Relaxed structures from a DFT study of WF6 adsorbed on β-Si3N4(0001) with 6.0 F and 6.0 NH per nm²

They can include metastable forms and reference structures, such as a clean host or a free molecule. Learned potentials proposed many of the starting structures, and made any amorphous part.

A slab (F15H27N60Si45W), relaxed in r2SCAN+rVV10 with the first 60 atoms held:
148
Lattice="13.1581 0 0 -6.5791 11.3953 0 0 0 29" pbc="T T F"
H 10.907 0.976 5
H 6.859 1.361 5
H 1.971 1.461 5
H 4.328 4.775 5
H 0.28 5.159 5
H 8.55 5.26 5
H -2.251 8.573 5
H 6.859 8.957 5
H 1.971 9.058 5
H 4.546 1.866 5.36
H -0.657 2.727 5.36
H 9.268 3.005 5.359
H -2.033 5.664 5.36
H 5.922 6.525 5.36
H 2.689 6.803 5.359
H 4.546 9.463 5.36
H -0.657 10.323 5.36
H -3.89 10.602 5.359
N 8.772 0 6.197
Si 10.487 0.212 6.197
Si 7.731 1.379 6.197
Si 1.52 2.207 6.197
N -0.203 2.392 6.197
N 4.609 2.426 6.197
N 8.752 2.779 6.197
N 2.193 3.798 6.197
Si 3.908 4.011 6.197
Si 1.152 5.177 6.197
Si 8.099 6.006 6.197
N -1.97 6.225 6.197
N 6.376 6.191 6.197
N 2.173 6.577 6.197
N -4.386 7.597 6.197
Si -2.672 7.809 6.197
Si 7.731 8.975 6.197
Si 1.52 9.804 6.197
N -0.203 9.989 6.197
N 4.609 10.023 6.197
N -4.406 10.375 6.197
N 4.386 0 7.649
N 10.985 1.02 7.649
N 1.97 1.372 7.649
N 6.782 1.406 7.649
Si 5.059 1.591 7.649
Si -1.152 2.42 7.649
Si 9.251 3.586 7.649
N -2.193 3.799 7.649
N 4.406 4.818 7.649
N 0.203 5.205 7.649
N 8.549 5.171 7.649
Si -1.52 5.389 7.649
Si 5.427 6.218 7.649
Si 2.672 7.384 7.649
N 4.386 7.597 7.649
N -2.173 8.617 7.649
N 1.97 8.969 7.649
N 6.782 9.003 7.649
Si 5.059 9.188 7.649
Si -1.152 10.017 7.649
Si -3.908 11.183 7.649
N 8.772 0 9.105
Si 10.488 0.202 9.093
Si 7.738 1.385 9.092
Si 1.51 2.211 9.092
N -0.218 2.386 9.104
N 4.621 2.417 9.103
N 8.755 2.794 9.104
N 2.193 3.798 9.104
Si 3.91 4.001 9.093
Si 1.16 5.184 9.092
Si 8.089 6.01 9.092
N -1.958 6.214 9.104
N 6.36 6.186 9.105
N 2.176 6.593 9.105
N -4.386 7.598 9.105
Si -2.669 7.799 9.093
Si 7.739 8.983 9.093
Si 1.509 9.807 9.093
N -0.219 9.983 9.104
N 4.621 10.013 9.105
N -4.404 10.392 9.104
N 10.949 1.028 10.537
N 1.994 1.397 10.536
N 6.792 1.374 10.536
N 4.371 4.827 10.537
N 0.214 5.17 10.536
N 8.574 5.197 10.536
N -2.206 8.623 10.539
N 1.992 8.996 10.539
N 6.794 8.973 10.538
Si 5.075 1.589 10.569
Si -1.163 2.405 10.57
Si 9.244 3.603 10.569
Si -1.502 5.385 10.569
Si 5.416 6.205 10.571
Si 2.664 7.401 10.572
Si 5.077 9.187 10.572
Si -1.163 10.003 10.571
Si -3.913 11.198 10.57
N 4.386 0 10.668
N -2.193 3.797 10.671
N 4.386 7.598 10.674
N -0.142 2.353 11.945
N 4.608 2.498 11.942
N 8.689 2.745 11.944
N 6.439 6.152 11.945
N -1.968 6.293 11.944
N 2.107 6.543 11.946
N -0.144 9.955 11.947
N 4.61 10.098 11.947
N -4.463 10.338 11.946
Si 10.462 0.231 11.982
Si 7.727 1.354 11.98
Si 1.545 2.219 11.979
Si 3.886 4.028 11.983
Si 1.147 5.149 11.982
Si 8.125 6.016 11.981
Si -2.692 7.822 11.982
Si 7.73 8.949 11.982
Si 1.542 9.816 11.983
N 8.77 0.002 12.136
N 2.193 3.799 12.135
N -4.385 7.596 12.134
H 4.61 1.964 12.801
H -0.608 2.591 12.812
H 9.129 3.03 12.811
H -1.939 5.771 12.811
H 5.972 6.39 12.812
H 2.548 6.826 12.813
H 4.636 9.574 12.813
H -0.614 10.225 12.803
H -3.976 10.593 12.798
F 10.923 1.074 13.255
F 6.77 1.342 13.257
F 2.042 1.402 13.256
F 4.345 4.872 13.255
F 0.188 5.125 13.256
F 8.623 5.196 13.255
F -2.229 8.648 13.265
F 6.77 8.925 13.256
F 2.043 8.998 13.257
F -2.178 11.317 14.108
F 4.235 2.228 15.203
F 2.489 0.366 15.833
W 4.317 0.512 15.865
F 6.148 0.601 15.938
F -2.164 10.167 16.441
F 4.224 1.15 17.58

A slab (F15H27N60Si45W), relaxed in r2SCAN+rVV10 with the first 60 atoms held:
148
Lattice="13.1581 0 0 -6.5791 11.3953 0 0 0 29" pbc="T T F"
H 10.907 0.976 5
H 6.859 1.361 5
H 1.971 1.461 5
H 4.328 4.775 5
H 0.28 5.159 5
H 8.55 5.26 5
H -2.251 8.573 5
H 6.859 8.957 5
H 1.971 9.058 5
H 4.546 1.866 5.36
H -0.657 2.727 5.36
H 9.268 3.005 5.359
H -2.033 5.664 5.36
H 5.922 6.525 5.36
H 2.689 6.803 5.359
H 4.546 9.463 5.36
H -0.657 10.323 5.36
H -3.89 10.602 5.359
N 8.772 0 6.197
Si 10.487 0.212 6.197
Si 7.731 1.379 6.197
Si 1.52 2.207 6.197
N -0.203 2.392 6.197
N 4.609 2.426 6.197
N 8.752 2.779 6.197
N 2.193 3.798 6.197
Si 3.908 4.011 6.197
Si 1.152 5.177 6.197
Si 8.099 6.006 6.197
N -1.97 6.225 6.197
N 6.376 6.191 6.197
N 2.173 6.577 6.197
N -4.386 7.597 6.197
Si -2.672 7.809 6.197
Si 7.731 8.975 6.197
Si 1.52 9.804 6.197
N -0.203 9.989 6.197
N 4.609 10.023 6.197
N -4.406 10.375 6.197
N 4.386 0 7.649
N 10.985 1.02 7.649
N 1.97 1.372 7.649
N 6.782 1.406 7.649
Si 5.059 1.591 7.649
Si -1.152 2.42 7.649
Si 9.251 3.586 7.649
N -2.193 3.799 7.649
N 4.406 4.818 7.649
N 0.203 5.205 7.649
N 8.549 5.171 7.649
Si -1.52 5.389 7.649
Si 5.427 6.218 7.649
Si 2.672 7.384 7.649
N 4.386 7.597 7.649
N -2.173 8.617 7.649
N 1.97 8.969 7.649
N 6.782 9.003 7.649
Si 5.059 9.188 7.649
Si -1.152 10.017 7.649
Si -3.908 11.183 7.649
N 8.772 0 9.104
Si 10.488 0.202 9.092
Si 7.738 1.385 9.092
Si 1.51 2.211 9.092
N -0.218 2.387 9.104
N 4.621 2.416 9.104
N 8.755 2.794 9.104
N 2.193 3.798 9.104
Si 3.909 4.001 9.093
Si 1.16 5.184 9.092
Si 8.089 6.01 9.092
N -1.958 6.215 9.104
N 6.36 6.185 9.104
N 2.176 6.593 9.104
N -4.386 7.597 9.104
Si -2.67 7.8 9.092
Si 7.738 8.982 9.093
Si 1.51 9.807 9.092
N -0.218 9.983 9.104
N 4.621 10.013 9.104
N -4.404 10.391 9.104
N 10.949 1.028 10.536
N 1.995 1.399 10.537
N 6.793 1.371 10.537
N 4.369 4.829 10.536
N 0.213 5.17 10.536
N 8.574 5.197 10.536
N -2.21 8.626 10.537
N 1.998 8.996 10.536
N 6.792 8.966 10.536
Si 5.076 1.589 10.571
Si -1.163 2.406 10.57
Si 9.244 3.602 10.57
Si -1.503 5.387 10.57
Si 5.417 6.205 10.571
Si 2.665 7.4 10.571
Si 5.076 9.186 10.571
Si -1.162 10.003 10.571
Si -3.915 11.198 10.571
N 4.386 0 10.674
N -2.193 3.799 10.672
N 4.386 7.597 10.674
N -0.142 2.354 11.944
N 4.613 2.502 11.943
N 8.689 2.744 11.944
N 6.438 6.15 11.945
N -1.968 6.297 11.944
N 2.107 6.543 11.945
N -0.14 9.947 11.943
N 4.613 10.098 11.945
N -4.474 10.341 11.943
Si 10.464 0.23 11.981
Si 7.728 1.351 11.981
Si 1.545 2.219 11.98
Si 3.886 4.029 11.981
Si 1.147 5.149 11.981
Si 8.125 6.016 11.981
Si -2.694 7.826 11.98
Si 7.726 8.948 11.981
Si 1.546 9.814 11.981
N 8.772 0 12.135
N 2.193 3.799 12.135
N -4.386 7.597 12.135
H 4.649 1.99 12.816
H -0.608 2.592 12.811
H 9.128 3.029 12.81
H -1.941 5.774 12.811
H 5.972 6.389 12.812
H 2.547 6.827 12.811
H 4.639 9.574 12.811
H -0.601 10.172 12.816
H -4.048 10.628 12.816
F 10.924 1.073 13.255
F 6.772 1.337 13.258
F 2.035 1.399 13.258
F 4.345 4.87 13.256
F 0.188 5.126 13.255
F 8.625 5.197 13.255
F -2.229 8.66 13.258
F 6.768 8.924 13.256
F 2.045 8.996 13.255
F 4.411 1.499 14.934
F -0.91 10.622 14.93
F -3.508 10.668 14.934
W -2.194 11.393 16.003
F 5.702 0.722 17.054
F 3.101 0.773 17.058
F -2.221 9.89 17.053

A slab (F15H27N60Si45W), relaxed in r2SCAN+rVV10 with the first 60 atoms held:
148
Lattice="13.1581 0 0 -6.5791 11.3953 0 0 0 29" pbc="T T F"
H 10.907 0.976 5
H 6.859 1.361 5
H 1.971 1.461 5
H 4.328 4.775 5
H 0.28 5.159 5
H 8.55 5.26 5
H -2.251 8.573 5
H 6.859 8.957 5
H 1.971 9.058 5
H 4.546 1.866 5.36
H -0.657 2.727 5.36
H 9.268 3.005 5.359
H -2.033 5.664 5.36
H 5.922 6.525 5.36
H 2.689 6.803 5.359
H 4.546 9.463 5.36
H -0.657 10.323 5.36
H -3.89 10.602 5.359
N 8.772 0 6.197
Si 10.487 0.212 6.197
Si 7.731 1.379 6.197
Si 1.52 2.207 6.197
N -0.203 2.392 6.197
N 4.609 2.426 6.197
N 8.752 2.779 6.197
N 2.193 3.798 6.197
Si 3.908 4.011 6.197
Si 1.152 5.177 6.197
Si 8.099 6.006 6.197
N -1.97 6.225 6.197
N 6.376 6.191 6.197
N 2.173 6.577 6.197
N -4.386 7.597 6.197
Si -2.672 7.809 6.197
Si 7.731 8.975 6.197
Si 1.52 9.804 6.197
N -0.203 9.989 6.197
N 4.609 10.023 6.197
N -4.406 10.375 6.197
N 4.386 0 7.649
N 10.985 1.02 7.649
N 1.97 1.372 7.649
N 6.782 1.406 7.649
Si 5.059 1.591 7.649
Si -1.152 2.42 7.649
Si 9.251 3.586 7.649
N -2.193 3.799 7.649
N 4.406 4.818 7.649
N 0.203 5.205 7.649
N 8.549 5.171 7.649
Si -1.52 5.389 7.649
Si 5.427 6.218 7.649
Si 2.672 7.384 7.649
N 4.386 7.597 7.649
N -2.173 8.617 7.649
N 1.97 8.969 7.649
N 6.782 9.003 7.649
Si 5.059 9.188 7.649
Si -1.152 10.017 7.649
Si -3.908 11.183 7.649
N 8.771 0 9.105
Si 10.488 0.202 9.092
Si 7.738 1.385 9.093
Si 1.51 2.211 9.092
N -0.218 2.387 9.104
N 4.622 2.416 9.104
N 8.755 2.794 9.104
N 2.193 3.798 9.104
Si 3.91 4 9.093
Si 1.16 5.184 9.092
Si 8.088 6.01 9.092
N -1.957 6.215 9.104
N 6.36 6.185 9.105
N 2.176 6.592 9.105
N -4.386 7.597 9.104
Si -2.67 7.799 9.092
Si 7.738 8.982 9.093
Si 1.509 9.807 9.093
N -0.219 9.983 9.104
N 4.62 10.012 9.104
N -4.404 10.391 9.103
N 10.949 1.029 10.536
N 1.993 1.397 10.536
N 6.793 1.375 10.538
N 4.372 4.824 10.538
N 0.215 5.17 10.537
N 8.574 5.198 10.536
N -2.207 8.625 10.536
N 1.991 8.994 10.538
N 6.792 8.969 10.537
Si 5.076 1.588 10.571
Si -1.163 2.406 10.569
Si 9.245 3.603 10.569
Si -1.502 5.388 10.57
Si 5.416 6.203 10.572
Si 2.663 7.4 10.572
Si 5.076 9.185 10.571
Si -1.162 10.004 10.57
Si -3.914 11.198 10.569
N 4.386 0 10.668
N -2.192 3.799 10.671
N 4.385 7.596 10.674
N -0.143 2.354 11.944
N 4.609 2.494 11.947
N 8.692 2.746 11.944
N 6.438 6.15 11.946
N -1.967 6.298 11.945
N 2.108 6.54 11.946
N -0.143 9.958 11.946
N 4.611 10.097 11.945
N -4.469 10.339 11.942
Si 10.464 0.23 11.981
Si 7.73 1.355 11.982
Si 1.543 2.216 11.98
Si 3.886 4.024 11.983
Si 1.148 5.147 11.982
Si 8.125 6.016 11.981
Si -2.695 7.826 11.979
Si 7.726 8.948 11.982
Si 1.543 9.817 11.982
N 8.772 0.001 12.134
N 2.193 3.795 12.136
N -4.386 7.596 12.134
H 4.61 1.953 12.803
H -0.609 2.591 12.811
H 9.129 3.033 12.811
H -1.939 5.776 12.811
H 5.972 6.39 12.812
H 2.548 6.825 12.813
H 4.639 9.575 12.812
H -0.607 10.252 12.798
H -4.008 10.608 12.801
F 10.925 1.071 13.255
F 6.783 1.342 13.264
F 2.033 1.394 13.256
F 4.345 4.867 13.257
F 0.188 5.124 13.255
F 8.625 5.197 13.255
F -2.236 8.664 13.256
F 6.765 8.923 13.254
F 2.043 8.997 13.255
F 4.447 0.049 14.141
F -4.083 10.161 15.189
F 2.962 1.225 15.949
F -1.62 9.546 15.863
W -2.64 11.07 15.885
F 5.395 0.607 16.501
F -3.188 10.664 17.586

A slab (F15H27N60Si45W), relaxed in r2SCAN+rVV10 with the first 60 atoms held:
148
Lattice="13.1581 0 0 -6.5791 11.3953 0 0 0 29" pbc="T T F"
H 10.907 0.976 5
H 6.859 1.361 5
H 1.971 1.461 5
H 4.328 4.775 5
H 0.28 5.159 5
H 8.55 5.26 5
H -2.251 8.573 5
H 6.859 8.957 5
H 1.971 9.058 5
H 4.546 1.866 5.36
H -0.657 2.727 5.36
H 9.268 3.005 5.359
H -2.033 5.664 5.36
H 5.922 6.525 5.36
H 2.689 6.803 5.359
H 4.546 9.463 5.36
H -0.657 10.323 5.36
H -3.89 10.602 5.359
N 8.772 0 6.197
Si 10.487 0.212 6.197
Si 7.731 1.379 6.197
Si 1.52 2.207 6.197
N -0.203 2.392 6.197
N 4.609 2.426 6.197
N 8.752 2.779 6.197
N 2.193 3.798 6.197
Si 3.908 4.011 6.197
Si 1.152 5.177 6.197
Si 8.099 6.006 6.197
N -1.97 6.225 6.197
N 6.376 6.191 6.197
N 2.173 6.577 6.197
N -4.386 7.597 6.197
Si -2.672 7.809 6.197
Si 7.731 8.975 6.197
Si 1.52 9.804 6.197
N -0.203 9.989 6.197
N 4.609 10.023 6.197
N -4.406 10.375 6.197
N 4.386 0 7.649
N 10.985 1.02 7.649
N 1.97 1.372 7.649
N 6.782 1.406 7.649
Si 5.059 1.591 7.649
Si -1.152 2.42 7.649
Si 9.251 3.586 7.649
N -2.193 3.799 7.649
N 4.406 4.818 7.649
N 0.203 5.205 7.649
N 8.549 5.171 7.649
Si -1.52 5.389 7.649
Si 5.427 6.218 7.649
Si 2.672 7.384 7.649
N 4.386 7.597 7.649
N -2.173 8.617 7.649
N 1.97 8.969 7.649
N 6.782 9.003 7.649
Si 5.059 9.188 7.649
Si -1.152 10.017 7.649
Si -3.908 11.183 7.649
N 8.771 0 9.104
Si 10.488 0.202 9.092
Si 7.738 1.385 9.092
Si 1.51 2.211 9.092
N -0.218 2.386 9.104
N 4.621 2.416 9.103
N 8.755 2.794 9.104
N 2.193 3.798 9.104
Si 3.91 4 9.093
Si 1.16 5.184 9.092
Si 8.089 6.01 9.092
N -1.958 6.214 9.104
N 6.36 6.186 9.105
N 2.176 6.593 9.105
N -4.386 7.598 9.104
Si -2.669 7.799 9.093
Si 7.738 8.983 9.093
Si 1.509 9.807 9.093
N -0.219 9.983 9.104
N 4.621 10.013 9.105
N -4.404 10.391 9.103
N 10.949 1.028 10.536
N 1.993 1.397 10.536
N 6.793 1.374 10.537
N 4.371 4.825 10.538
N 0.214 5.17 10.536
N 8.574 5.197 10.536
N -2.207 8.623 10.538
N 1.992 8.995 10.538
N 6.793 8.972 10.538
Si 5.076 1.588 10.569
Si -1.163 2.405 10.569
Si 9.244 3.603 10.569
Si -1.502 5.386 10.569
Si 5.416 6.204 10.571
Si 2.664 7.401 10.572
Si 5.077 9.186 10.572
Si -1.163 10.003 10.57
Si -3.913 11.198 10.569
N 4.386 0 10.667
N -2.193 3.798 10.669
N 4.386 7.597 10.674
N -0.143 2.354 11.944
N 4.607 2.497 11.944
N 8.69 2.745 11.944
N 6.438 6.152 11.945
N -1.968 6.293 11.944
N 2.108 6.542 11.946
N -0.144 9.955 11.946
N 4.61 10.097 11.946
N -4.464 10.338 11.945
Si 10.463 0.231 11.982
Si 7.727 1.354 11.981
Si 1.544 2.219 11.979
Si 3.885 4.027 11.983
Si 1.147 5.149 11.981
Si 8.125 6.016 11.981
Si -2.692 7.822 11.982
Si 7.729 8.948 11.982
Si 1.542 9.816 11.982
N 8.77 0.002 12.135
N 2.192 3.798 12.135
N -4.385 7.596 12.134
H 4.605 1.959 12.801
H -0.609 2.591 12.811
H 9.127 3.032 12.811
H -1.937 5.771 12.811
H 5.972 6.389 12.812
H 2.548 6.827 12.812
H 4.637 9.574 12.812
H -0.613 10.229 12.802
H -3.981 10.596 12.798
F 10.924 1.073 13.255
F 6.774 1.343 13.26
F 2.036 1.4 13.256
F 4.345 4.87 13.256
F 0.189 5.126 13.255
F 8.623 5.196 13.255
F -2.23 8.648 13.265
F 6.77 8.926 13.256
F 2.042 8.998 13.256
F -2.156 11.329 14.066
F 4.04 2.149 15.297
F 2.433 0.108 15.732
W 4.239 0.406 15.851
F 6.052 0.648 15.989
F -2.103 10.046 16.329
F 4.029 0.919 17.597
